Relaxed structures from a DFT study of an adlayer of atomic Si on Co/Si-terminated CoSi(100)

They can include metastable forms and reference structures, such as a clean host or a free molecule. Learned potentials proposed many of the starting structures, and made any amorphous part.

A slab (Co48Si54), relaxed in rev-vdW-DF2 with the first 48 atoms held:
102
Lattice="12.4992 0 0 -3.1248 9.3744 0 0 0 22.5" pbc="T T F"
Co 0 2.219 6
Co 6.25 2.219 6
Co 3.125 5.344 6
Co 9.374 5.344 6
Co 0 8.469 6
Co 6.25 8.469 6
Si 0.983 0 6.055
Si 7.232 0 6.055
Si 4.107 3.125 6.055
Si 10.357 3.125 6.055
Si 0.983 6.25 6.055
Si 7.232 6.25 6.055
Si 4.687 0.58 6.874
Si 10.937 0.58 6.874
Co 2.468 1.562 6.929
Co 8.718 1.562 6.929
Si 1.562 3.704 6.874
Si 7.812 3.704 6.874
Co -0.657 4.687 6.929
Co 5.593 4.687 6.929
Si -1.562 6.829 6.874
Si 4.687 6.829 6.874
Co 2.468 7.812 6.929
Co 8.718 7.812 6.929
Co 4.687 2.468 8.21
Co 10.937 2.468 8.21
Co 1.562 5.593 8.21
Co 7.812 5.593 8.21
Co -1.562 8.718 8.21
Co 4.687 8.718 8.21
Si 0.58 1.562 8.264
Si 6.829 1.562 8.264
Si 3.704 4.687 8.264
Si 9.954 4.687 8.264
Si 0.58 7.812 8.264
Si 6.829 7.812 8.264
Co 5.344 0 9.139
Co 11.594 0 9.139
Si 3.125 0.983 9.084
Si 9.374 0.983 9.084
Co 2.219 3.125 9.139
Co 8.469 3.125 9.139
Si 0 4.107 9.084
Si 6.25 4.107 9.084
Co -0.906 6.25 9.139
Co 5.344 6.25 9.139
Si 3.125 7.232 9.084
Si 9.374 7.232 9.084
Co 0.001 2.213 10.409
Co 6.286 2.207 10.415
Co 3.14 5.321 10.421
Co 9.369 5.355 10.438
Co -0.006 8.457 10.413
Co 6.256 8.455 10.435
Si 4.143 3.101 10.451
Si 10.342 3.152 10.465
Si 0.997 6.229 10.452
Si 7.231 6.259 10.514
Si -2.14 9.358 10.484
Si 4.115 9.369 10.495
Si 4.694 0.57 11.305
Si 10.923 0.566 11.304
Co 2.501 1.575 11.303
Si 1.539 3.703 11.296
Si 7.835 3.685 11.341
Co -0.673 4.715 11.31
Co 5.648 4.654 11.327
Si 4.699 6.79 11.34
Si -1.593 6.851 11.305
Co 2.514 7.789 11.302
Co 8.719 1.53 11.352
Co 8.703 7.831 11.384
Co 10.981 2.503 12.544
Si 0.617 7.751 12.549
Si 0.629 1.556 12.582
Co 4.759 2.458 12.588
Si 3.738 4.559 12.614
Co 1.611 5.581 12.609
Co 4.697 8.691 12.64
Co 7.815 5.616 12.674
Co -1.514 8.732 12.685
Si 9.956 4.732 12.829
Si 6.847 1.522 12.919
Si 6.817 7.752 12.908
Si 9.372 0.816 13.465
Si 3.17 1.159 13.527
Co 8.565 3.029 13.486
Si 6.351 4.022 13.533
Si -0.055 4.123 13.472
Co 5.178 6.094 13.544
Co -0.903 6.303 13.542
Si 9.357 7.161 13.534
Si 3.147 7.264 13.543
Co 2.078 9.302 13.492
Co 11.646 0.179 13.597
Co 2.082 3.167 13.611
Si 0.115 8.477 14.804
Si 10.456 2.418 14.855
Si 3.179 5.098 14.902
Si 0.938 6.067 14.895
Si 0.349 1.964 14.987
Si -2.285 8.781 15.088

A slab (Co48Si57), relaxed in rev-vdW-DF2 with the first 48 atoms held:
105
Lattice="12.4992 0 0 -3.1248 9.3744 0 0 0 22.5" pbc="T T F"
Co 0 2.219 6
Co 6.25 2.219 6
Co 3.125 5.344 6
Co 9.374 5.344 6
Co 0 8.469 6
Co 6.25 8.469 6
Si 0.983 0 6.055
Si 7.232 0 6.055
Si 4.107 3.125 6.055
Si 10.357 3.125 6.055
Si 0.983 6.25 6.055
Si 7.232 6.25 6.055
Si 4.687 0.58 6.874
Si 10.937 0.58 6.874
Co 2.468 1.562 6.929
Co 8.718 1.562 6.929
Si 1.562 3.704 6.874
Si 7.812 3.704 6.874
Co -0.657 4.687 6.929
Co 5.593 4.687 6.929
Si -1.562 6.829 6.874
Si 4.687 6.829 6.874
Co 2.468 7.812 6.929
Co 8.718 7.812 6.929
Co 4.687 2.468 8.21
Co 10.937 2.468 8.21
Co 1.562 5.593 8.21
Co 7.812 5.593 8.21
Co -1.562 8.718 8.21
Co 4.687 8.718 8.21
Si 0.58 1.562 8.264
Si 6.829 1.562 8.264
Si 3.704 4.687 8.264
Si 9.954 4.687 8.264
Si 0.58 7.812 8.264
Si 6.829 7.812 8.264
Co 5.344 0 9.139
Co 11.594 0 9.139
Si 3.125 0.983 9.084
Si 9.374 0.983 9.084
Co 2.219 3.125 9.139
Co 8.469 3.125 9.139
Si 0 4.107 9.084
Si 6.25 4.107 9.084
Co -0.906 6.25 9.139
Co 5.344 6.25 9.139
Si 3.125 7.232 9.084
Si 9.374 7.232 9.084
Co 0 2.193 10.429
Co 6.251 2.231 10.438
Co 3.14 5.336 10.408
Co 9.389 5.333 10.434
Co 0.009 8.467 10.429
Co 6.248 8.47 10.407
Si 0.982 0.002 10.5
Si 7.229 0.014 10.476
Si 4.104 3.119 10.493
Si 10.363 3.11 10.503
Si 7.247 6.244 10.477
Si 0.985 6.261 10.466
Si 4.69 0.583 11.303
Si 10.948 0.557 11.324
Co 2.488 1.552 11.348
Co 8.725 1.578 11.349
Si 1.553 3.646 11.294
Si 7.843 3.732 11.292
Co -0.647 4.648 11.335
Co 5.59 4.709 11.33
Si -1.524 6.814 11.291
Si 4.658 6.84 11.28
Co 8.761 7.771 11.327
Co 2.463 7.821 11.363
Co 1.603 5.527 12.524
Si 6.794 7.833 12.601
Co -1.542 8.737 12.63
Co 4.691 8.718 12.627
Si 6.878 1.584 12.712
Co 10.947 2.432 12.652
Co 4.737 2.451 12.714
Co 7.864 5.612 12.664
Si 3.708 4.696 12.755
Si 0.589 7.84 12.812
Si 0.562 1.496 12.9
Si 10.027 4.645 12.861
Si 6.232 4.063 13.396
Co -0.802 6.167 13.446
Si 3.123 0.895 13.499
Co 2.221 3.071 13.521
Si 0.047 3.984 13.505
Co 5.318 6.259 13.53
Si 9.593 7.141 13.502
Co 8.355 9.188 13.532
Si 9.396 0.973 13.606
Co 8.406 3.165 13.589
Si 3.09 7.103 13.552
Co 2.246 9.344 13.566
Si 1.106 5.953 14.794
Si 7.571 7.303 14.872
Si 4.224 9.175 14.851
Si 5.498 1.647 15.04
Si 3.744 3.197 15.12
Si 7.795 4.744 15.152
Si 5.344 4.926 15.577
Si 7.843 2.091 15.666
Si 5.32 7.232 15.672

A slab (Co48Si57), relaxed in rev-vdW-DF2 with the first 48 atoms held:
105
Lattice="12.4992 0 0 -3.1248 9.3744 0 0 0 22.5" pbc="T T F"
Co 0 2.219 6
Co 6.25 2.219 6
Co 3.125 5.344 6
Co 9.374 5.344 6
Co 0 8.469 6
Co 6.25 8.469 6
Si 0.983 0 6.055
Si 7.232 0 6.055
Si 4.107 3.125 6.055
Si 10.357 3.125 6.055
Si 0.983 6.25 6.055
Si 7.232 6.25 6.055
Si 4.687 0.58 6.874
Si 10.937 0.58 6.874
Co 2.468 1.562 6.929
Co 8.718 1.562 6.929
Si 1.562 3.704 6.874
Si 7.812 3.704 6.874
Co -0.657 4.687 6.929
Co 5.593 4.687 6.929
Si -1.562 6.829 6.874
Si 4.687 6.829 6.874
Co 2.468 7.812 6.929
Co 8.718 7.812 6.929
Co 4.687 2.468 8.21
Co 10.937 2.468 8.21
Co 1.562 5.593 8.21
Co 7.812 5.593 8.21
Co -1.562 8.718 8.21
Co 4.687 8.718 8.21
Si 0.58 1.562 8.264
Si 6.829 1.562 8.264
Si 3.704 4.687 8.264
Si 9.954 4.687 8.264
Si 0.58 7.812 8.264
Si 6.829 7.812 8.264
Co 5.344 0 9.139
Co 11.594 0 9.139
Si 3.125 0.983 9.084
Si 9.374 0.983 9.084
Co 2.219 3.125 9.139
Co 8.469 3.125 9.139
Si 0 4.107 9.084
Si 6.25 4.107 9.084
Co -0.906 6.25 9.139
Co 5.344 6.25 9.139
Si 3.125 7.232 9.084
Si 9.374 7.232 9.084
Co 0.012 2.206 10.427
Co 6.26 2.228 10.392
Si 4.099 3.154 10.44
Co 9.392 5.318 10.436
Co 3.123 5.361 10.439
Co 0.007 8.455 10.424
Co 6.254 8.467 10.414
Si 7.238 0.009 10.468
Si 10.366 3.111 10.506
Si 0.977 6.248 10.513
Si 7.252 6.231 10.48
Si -2.141 9.369 10.494
Si 4.664 0.553 11.284
Si 10.979 0.554 11.307
Co 8.758 1.559 11.339
Si 1.564 3.692 11.318
Si 7.827 3.71 11.315
Co -0.624 4.65 11.347
Co 5.617 4.699 11.322
Si -1.537 6.794 11.299
Si 4.706 6.841 11.299
Co 8.756 7.76 11.322
Co 2.439 1.569 11.352
Co 2.448 7.815 11.392
Co 4.683 2.444 12.504
Si 6.789 1.618 12.587
Si 6.793 7.845 12.619
Co -1.539 8.696 12.62
Co 4.696 8.774 12.603
Co 10.974 2.421 12.653
Si 3.758 4.712 12.693
Co 1.626 5.567 12.709
Co 7.867 5.585 12.659
Si 0.591 1.483 12.914
Si 9.988 4.594 12.86
Si 0.594 7.818 12.862
Si 3.094 0.865 13.459
Si 0.04 3.962 13.497
Co -0.872 6.117 13.482
Si 9.546 7.107 13.513
Si 3.248 7.215 13.465
Co 8.418 9.181 13.504
Co 5.34 0.069 13.622
Si 9.527 0.9 13.563
Co 2.31 3.103 13.585
Co 8.355 3.054 13.55
Si 6.123 3.995 13.561
Co 5.421 6.231 13.579
Si 7.508 0.94 14.748
Si 4.335 2.517 14.786
Si 7.427 7.126 14.837
Si 2.396 4.797 15.049
Si 7.997 4.752 14.985
Si 0.536 6.231 15.158
Si 2.207 7.972 15.522
Si 4.179 6.393 15.581
Si 5.582 0.87 16.117

A slab (Co48Si57), relaxed in rev-vdW-DF2 with the first 48 atoms held:
105
Lattice="12.4992 0 0 -3.1248 9.3744 0 0 0 22.5" pbc="T T F"
Co 0 2.219 6
Co 6.25 2.219 6
Co 3.125 5.344 6
Co 9.374 5.344 6
Co 0 8.469 6
Co 6.25 8.469 6
Si 0.983 0 6.055
Si 7.232 0 6.055
Si 4.107 3.125 6.055
Si 10.357 3.125 6.055
Si 0.983 6.25 6.055
Si 7.232 6.25 6.055
Si 4.687 0.58 6.874
Si 10.937 0.58 6.874
Co 2.468 1.562 6.929
Co 8.718 1.562 6.929
Si 1.562 3.704 6.874
Si 7.812 3.704 6.874
Co -0.657 4.687 6.929
Co 5.593 4.687 6.929
Si -1.562 6.829 6.874
Si 4.687 6.829 6.874
Co 2.468 7.812 6.929
Co 8.718 7.812 6.929
Co 4.687 2.468 8.21
Co 10.937 2.468 8.21
Co 1.562 5.593 8.21
Co 7.812 5.593 8.21
Co -1.562 8.718 8.21
Co 4.687 8.718 8.21
Si 0.58 1.562 8.264
Si 6.829 1.562 8.264
Si 3.704 4.687 8.264
Si 9.954 4.687 8.264
Si 0.58 7.812 8.264
Si 6.829 7.812 8.264
Co 5.344 0 9.139
Co 11.594 0 9.139
Si 3.125 0.983 9.084
Si 9.374 0.983 9.084
Co 2.219 3.125 9.139
Co 8.469 3.125 9.139
Si 0 4.107 9.084
Si 6.25 4.107 9.084
Co -0.906 6.25 9.139
Co 5.344 6.25 9.139
Si 3.125 7.232 9.084
Si 9.374 7.232 9.084
Co 0 2.193 10.429
Co 6.251 2.231 10.438
Co 3.14 5.336 10.408
Co 9.389 5.333 10.434
Co 0.009 8.467 10.429
Co 6.248 8.47 10.408
Si 0.982 0.002 10.5
Si 7.229 0.014 10.476
Si 4.104 3.119 10.493
Si 10.363 3.11 10.503
Si 7.247 6.244 10.477
Si 0.985 6.261 10.466
Si 4.69 0.583 11.303
Si 10.948 0.557 11.324
Co 2.488 1.551 11.348
Co 8.725 1.578 11.35
Si 1.553 3.645 11.294
Si 7.843 3.733 11.292
Co -0.647 4.648 11.335
Co 5.59 4.709 11.33
Si -1.524 6.814 11.291
Si 4.658 6.84 11.28
Co 8.761 7.771 11.327
Co 2.463 7.821 11.363
Co 1.604 5.526 12.524
Si 6.793 7.833 12.601
Co -1.542 8.737 12.63
Co 4.691 8.718 12.627
Si 6.878 1.585 12.711
Co 10.947 2.431 12.652
Co 4.737 2.451 12.713
Co 7.864 5.613 12.665
Si 3.708 4.696 12.754
Si 0.589 7.84 12.812
Si 0.562 1.496 12.9
Si 10.027 4.646 12.86
Si 6.232 4.063 13.397
Co -0.802 6.167 13.446
Si 3.123 0.895 13.499
Co 2.222 3.071 13.521
Si 0.048 3.984 13.505
Co 5.318 6.259 13.53
Si 9.592 7.142 13.503
Co 8.355 9.188 13.532
Si 9.395 0.974 13.607
Co 8.406 3.166 13.589
Si 3.09 7.103 13.553
Co 2.246 9.344 13.565
Si 1.106 5.955 14.794
Si 7.57 7.309 14.875
Si 4.224 9.178 14.851
Si 5.502 1.649 15.038
Si 3.747 3.197 15.119
Si 7.794 4.748 15.149
Si 5.345 4.927 15.579
Si 7.849 2.092 15.669
Si 5.316 7.233 15.669

A slab (Co48Si60), relaxed in rev-vdW-DF2 with the first 48 atoms held:
108
Lattice="12.4992 0 0 -3.1248 9.3744 0 0 0 22.5" pbc="T T F"
Co 0 2.219 6
Co 6.25 2.219 6
Co 3.125 5.344 6
Co 9.374 5.344 6
Co 0 8.469 6
Co 6.25 8.469 6
Si 0.983 0 6.055
Si 7.232 0 6.055
Si 4.107 3.125 6.055
Si 10.357 3.125 6.055
Si 0.983 6.25 6.055
Si 7.232 6.25 6.055
Si 4.687 0.58 6.874
Si 10.937 0.58 6.874
Co 2.468 1.562 6.929
Co 8.718 1.562 6.929
Si 1.562 3.704 6.874
Si 7.812 3.704 6.874
Co -0.657 4.687 6.929
Co 5.593 4.687 6.929
Si -1.562 6.829 6.874
Si 4.687 6.829 6.874
Co 2.468 7.812 6.929
Co 8.718 7.812 6.929
Co 4.687 2.468 8.21
Co 10.937 2.468 8.21
Co 1.562 5.593 8.21
Co 7.812 5.593 8.21
Co -1.562 8.718 8.21
Co 4.687 8.718 8.21
Si 0.58 1.562 8.264
Si 6.829 1.562 8.264
Si 3.704 4.687 8.264
Si 9.954 4.687 8.264
Si 0.58 7.812 8.264
Si 6.829 7.812 8.264
Co 5.344 0 9.139
Co 11.594 0 9.139
Si 3.125 0.983 9.084
Si 9.374 0.983 9.084
Co 2.219 3.125 9.139
Co 8.469 3.125 9.139
Si 0 4.107 9.084
Si 6.25 4.107 9.084
Co -0.906 6.25 9.139
Co 5.344 6.25 9.139
Si 3.125 7.232 9.084
Si 9.374 7.232 9.084
Co 0.032 2.233 10.411
Co 6.237 2.196 10.424
Co 3.153 5.347 10.436
Co 9.388 5.345 10.404
Co -0.001 8.473 10.415
Co 6.245 8.463 10.434
Si 0.986 0.019 10.477
Si 4.104 3.123 10.511
Si 10.362 3.14 10.45
Si 1.005 6.256 10.486
Si 7.237 6.25 10.465
Si 4.098 9.35 10.52
Si 4.676 0.567 11.33
Si 10.954 0.593 11.271
Si 1.6 3.702 11.308
Si 7.806 3.662 11.268
Co -0.653 4.718 11.308
Si -1.59 6.818 11.299
Si 4.736 6.825 11.309
Co 8.711 7.821 11.339
Co 8.687 1.53 11.351
Co 2.474 1.556 11.369
Co 5.588 4.687 11.355
Co 2.535 7.788 11.367
Co 10.958 2.494 12.522
Co 7.869 5.511 12.537
Co 1.624 5.596 12.613
Si 0.534 7.856 12.627
Co -1.595 8.664 12.598
Co 4.678 2.452 12.656
Si 6.896 7.832 12.71
Si 6.798 1.539 12.802
Si 0.597 1.57 12.768
Si 9.995 4.679 12.771
Co 4.76 8.685 12.802
Si 3.762 4.601 12.913
Si 0.029 4.061 13.394
Co 11.616 0.007 13.55
Si 9.479 0.986 13.453
Co 8.482 3.077 13.512
Si 6.288 3.979 13.467
Si 3.307 6.986 13.491
Co 2.121 3.089 13.565
Co -0.916 6.228 13.576
Co 5.547 6.202 13.627
Si 9.358 7.149 13.577
Co 2.158 9.268 13.551
Si 3.16 0.985 13.715
Si 7.592 5.912 14.827
Si 1.393 7.251 14.766
Si -1.535 8.943 14.93
Si 6.852 0.13 15.109
Si 5.413 7.844 15.126
Si -0.087 1.06 15.543
Si 9.041 4.079 15.502
Si -1.124 4.787 15.457
Si 10.311 0.076 15.614
Si 8.541 1.805 15.592
Si 0.924 3.261 15.57
Si -0.586 7.018 15.996

A slab (Co48Si60), relaxed in rev-vdW-DF2 with the first 48 atoms held:
108
Lattice="12.4992 0 0 -3.1248 9.3744 0 0 0 22.5" pbc="T T F"
Co 0 2.219 6
Co 6.25 2.219 6
Co 3.125 5.344 6
Co 9.374 5.344 6
Co 0 8.469 6
Co 6.25 8.469 6
Si 0.983 0 6.055
Si 7.232 0 6.055
Si 4.107 3.125 6.055
Si 10.357 3.125 6.055
Si 0.983 6.25 6.055
Si 7.232 6.25 6.055
Si 4.687 0.58 6.874
Si 10.937 0.58 6.874
Co 2.468 1.562 6.929
Co 8.718 1.562 6.929
Si 1.562 3.704 6.874
Si 7.812 3.704 6.874
Co -0.657 4.687 6.929
Co 5.593 4.687 6.929
Si -1.562 6.829 6.874
Si 4.687 6.829 6.874
Co 2.468 7.812 6.929
Co 8.718 7.812 6.929
Co 4.687 2.468 8.21
Co 10.937 2.468 8.21
Co 1.562 5.593 8.21
Co 7.812 5.593 8.21
Co -1.562 8.718 8.21
Co 4.687 8.718 8.21
Si 0.58 1.562 8.264
Si 6.829 1.562 8.264
Si 3.704 4.687 8.264
Si 9.954 4.687 8.264
Si 0.58 7.812 8.264
Si 6.829 7.812 8.264
Co 5.344 0 9.139
Co 11.594 0 9.139
Si 3.125 0.983 9.084
Si 9.374 0.983 9.084
Co 2.219 3.125 9.139
Co 8.469 3.125 9.139
Si 0 4.107 9.084
Si 6.25 4.107 9.084
Co -0.906 6.25 9.139
Co 5.344 6.25 9.139
Si 3.125 7.232 9.084
Si 9.374 7.232 9.084
Co 0.015 2.228 10.415
Co 6.262 2.21 10.408
Si 4.11 3.147 10.447
Co 9.382 5.344 10.417
Co 3.143 5.355 10.427
Co 6.25 8.448 10.44
Co 0.019 8.469 10.434
Si 0.988 0.014 10.452
Si 10.363 3.132 10.483
Si 7.222 6.243 10.485
Si 0.994 6.273 10.49
Si 4.118 9.343 10.514
Si 4.677 0.573 11.288
Si 10.961 0.567 11.291
Co 8.754 1.516 11.343
Co 2.444 1.566 11.334
Si 1.575 3.718 11.293
Si 7.821 3.684 11.295
Co 5.611 4.654 11.348
Si -1.562 6.83 11.291
Co 8.726 7.821 11.32
Co -0.678 4.718 11.361
Si 4.691 6.798 11.355
Co 2.491 7.838 11.371
Co 4.695 2.444 12.522
Co 10.989 2.454 12.61
Co 1.567 5.617 12.599
Co 7.819 5.566 12.591
Co -1.517 8.694 12.57
Si 6.864 1.617 12.676
Si 0.597 1.568 12.779
Si 3.734 4.671 12.787
Si 9.938 4.755 12.755
Si 6.88 7.748 12.784
Si 0.604 7.825 12.838
Co 4.702 8.637 12.77
Si 3.113 0.904 13.509
Si 9.442 0.895 13.48
Co 2.247 3.04 13.532
Co 8.527 3.061 13.464
Si 0.074 4.089 13.472
Co 5.443 6.112 13.526
Si 9.306 7.107 13.462
Co 5.335 0.175 13.63
Si 2.894 7.285 13.641
Co 8.539 9.302 13.558
Si 6.372 4.013 13.666
Co -0.964 6.31 13.684
Si 5.037 2.226 14.81
Si 10.344 3.283 14.787
Si -1.553 8.287 14.844
Si 7.108 0.096 14.976
Si 3.883 5.819 15.205
Si 5.504 7.653 15.178
Si 0.977 2.99 15.548
Si 10.352 0.04 15.608
Si 0.109 0.671 15.56
Si 3.224 3.533 15.637
Si 8.629 1.832 15.716
Si -0.67 4.864 15.71

A slab (Co48Si60), relaxed in rev-vdW-DF2 with the first 48 atoms held:
108
Lattice="12.4992 0 0 -3.1248 9.3744 0 0 0 22.5" pbc="T T F"
Co 0 2.219 6
Co 6.25 2.219 6
Co 3.125 5.344 6
Co 9.374 5.344 6
Co 0 8.469 6
Co 6.25 8.469 6
Si 0.983 0 6.055
Si 7.232 0 6.055
Si 4.107 3.125 6.055
Si 10.357 3.125 6.055
Si 0.983 6.25 6.055
Si 7.232 6.25 6.055
Si 4.687 0.58 6.874
Si 10.937 0.58 6.874
Co 2.468 1.562 6.929
Co 8.718 1.562 6.929
Si 1.562 3.704 6.874
Si 7.812 3.704 6.874
Co -0.657 4.687 6.929
Co 5.593 4.687 6.929
Si -1.562 6.829 6.874
Si 4.687 6.829 6.874
Co 2.468 7.812 6.929
Co 8.718 7.812 6.929
Co 4.687 2.468 8.21
Co 10.937 2.468 8.21
Co 1.562 5.593 8.21
Co 7.812 5.593 8.21
Co -1.562 8.718 8.21
Co 4.687 8.718 8.21
Si 0.58 1.562 8.264
Si 6.829 1.562 8.264
Si 3.704 4.687 8.264
Si 9.954 4.687 8.264
Si 0.58 7.812 8.264
Si 6.829 7.812 8.264
Co 5.344 0 9.139
Co 11.594 0 9.139
Si 3.125 0.983 9.084
Si 9.374 0.983 9.084
Co 2.219 3.125 9.139
Co 8.469 3.125 9.139
Si 0 4.107 9.084
Si 6.25 4.107 9.084
Co -0.906 6.25 9.139
Co 5.344 6.25 9.139
Si 3.125 7.232 9.084
Si 9.374 7.232 9.084
Co 0.024 2.22 10.403
Co 6.239 2.202 10.419
Si 10.361 3.133 10.448
Co 3.157 5.358 10.423
Co 9.389 5.35 10.398
Co 0.017 8.476 10.433
Co 6.237 8.465 10.441
Si 0.996 0.005 10.489
Si 4.105 3.131 10.499
Si 1.001 6.274 10.484
Si 7.232 6.26 10.464
Si 4.09 9.346 10.537
Si 4.667 0.574 11.33
Si 10.952 0.585 11.275
Si 1.59 3.695 11.289
Si 7.803 3.666 11.263
Co -0.651 4.703 11.289
Si -1.569 6.826 11.289
Si 4.717 6.835 11.335
Co 8.718 7.824 11.346
Co 8.683 1.53 11.359
Co 2.471 1.559 11.361
Co 5.579 4.697 11.352
Co 2.517 7.794 11.388
Co 10.953 2.479 12.523
Co 7.867 5.514 12.52
Co 4.682 2.49 12.634
Co 1.613 5.566 12.566
Co -1.543 8.66 12.619
Si 0.595 1.577 12.747
Si 9.99 4.666 12.747
Si 6.896 7.836 12.715
Si 6.812 1.583 12.813
Si 0.614 7.805 12.813
Co 4.729 8.67 12.844
Si 3.753 4.621 12.912
Si 0.01 4.066 13.401
Co 5.275 0.042 13.535
Si 9.471 0.989 13.466
Co 8.49 3.099 13.527
Si 6.284 3.994 13.467
Co -0.919 6.183 13.488
Si 3.223 6.947 13.543
Co 11.635 0.013 13.581
Co 2.107 3.114 13.553
Co 5.556 6.207 13.636
Si 9.387 7.143 13.567
Si 3.156 1.024 13.674
Si 7.609 5.887 14.801
Si -1.581 9.101 14.934
Si 5.432 7.865 15.102
Si 6.845 0.13 15.164
Si 1.86 7.846 15.22
Si -0.136 1.194 15.539
Si 9.113 4.116 15.494
Si -1.039 4.874 15.515
Si 10.304 0.109 15.635
Si 8.533 1.844 15.598
Si 0.964 3.347 15.576
Si -0.43 7.133 15.551

A slab (Co48Si63), relaxed in rev-vdW-DF2 with the first 48 atoms held:
111
Lattice="12.4992 0 0 -3.1248 9.3744 0 0 0 22.5" pbc="T T F"
Co 0 2.219 6
Co 6.25 2.219 6
Co 3.125 5.344 6
Co 9.374 5.344 6
Co 0 8.469 6
Co 6.25 8.469 6
Si 0.983 0 6.055
Si 7.232 0 6.055
Si 4.107 3.125 6.055
Si 10.357 3.125 6.055
Si 0.983 6.25 6.055
Si 7.232 6.25 6.055
Si 4.687 0.58 6.874
Si 10.937 0.58 6.874
Co 2.468 1.562 6.929
Co 8.718 1.562 6.929
Si 1.562 3.704 6.874
Si 7.812 3.704 6.874
Co -0.657 4.687 6.929
Co 5.593 4.687 6.929
Si -1.562 6.829 6.874
Si 4.687 6.829 6.874
Co 2.468 7.812 6.929
Co 8.718 7.812 6.929
Co 4.687 2.468 8.21
Co 10.937 2.468 8.21
Co 1.562 5.593 8.21
Co 7.812 5.593 8.21
Co -1.562 8.718 8.21
Co 4.687 8.718 8.21
Si 0.58 1.562 8.264
Si 6.829 1.562 8.264
Si 3.704 4.687 8.264
Si 9.954 4.687 8.264
Si 0.58 7.812 8.264
Si 6.829 7.812 8.264
Co 5.344 0 9.139
Co 11.594 0 9.139
Si 3.125 0.983 9.084
Si 9.374 0.983 9.084
Co 2.219 3.125 9.139
Co 8.469 3.125 9.139
Si 0 4.107 9.084
Si 6.25 4.107 9.084
Co -0.906 6.25 9.139
Co 5.344 6.25 9.139
Si 3.125 7.232 9.084
Si 9.374 7.232 9.084
Co 0.03 2.212 10.414
Co 6.237 2.231 10.429
Co 3.155 5.337 10.414
Co 9.361 5.356 10.429
Co -0.013 8.48 10.429
Co 6.28 8.461 10.414
Si 7.238 0.009 10.454
Si 4.104 3.118 10.523
Si 10.363 3.134 10.454
Si 7.229 6.243 10.523
Si 0.988 6.259 10.454
Si -2.146 9.368 10.523
Si 4.674 0.566 11.313
Si 10.963 0.57 11.28
Co 8.716 1.571 11.292
Si 1.589 3.694 11.28
Si 7.799 3.691 11.313
Co -0.659 4.696 11.292
Si -1.576 6.815 11.313
Si 4.713 6.82 11.28
Co 2.466 7.82 11.292
Co 2.458 1.553 11.425
Co 5.583 4.678 11.424
Co 8.707 7.802 11.425
Co 10.972 2.47 12.537
Co 1.597 5.595 12.537
Co 4.722 8.72 12.537
Co 4.69 2.376 12.693
Co 7.815 5.501 12.695
Co -1.56 8.625 12.693
Si 6.864 1.535 12.776
Si 0.583 1.553 12.81
Si 3.708 4.678 12.81
Si 9.99 4.66 12.776
Si 0.615 7.785 12.776
Si 6.832 7.803 12.81
Si 9.432 0.921 13.382
Si 0.059 4.045 13.382
Si 3.183 7.17 13.382
Co 8.537 3.021 13.527
Co -0.838 6.146 13.527
Co 2.287 9.271 13.526
Co 2.201 3.122 13.582
Co 5.325 6.248 13.581
Co 8.449 9.371 13.581
Si 3.178 0.895 13.655
Si 6.303 4.021 13.656
Si 9.428 7.145 13.655
Si 4.911 2.728 15.071
Si 8.036 5.851 15.071
Si -1.337 8.976 15.071
Si 8.427 1.709 15.532
Si -0.948 4.834 15.531
Si 2.177 7.96 15.531
Si 6.151 0.792 15.555
Si -0.09 0.851 15.637
Si 0.84 3.094 15.559
Si 9.277 3.915 15.555
Si 3.034 3.977 15.637
Si 3.965 6.22 15.56
Si -0.097 7.041 15.556
Si 6.159 7.101 15.634
Si 7.09 9.343 15.559
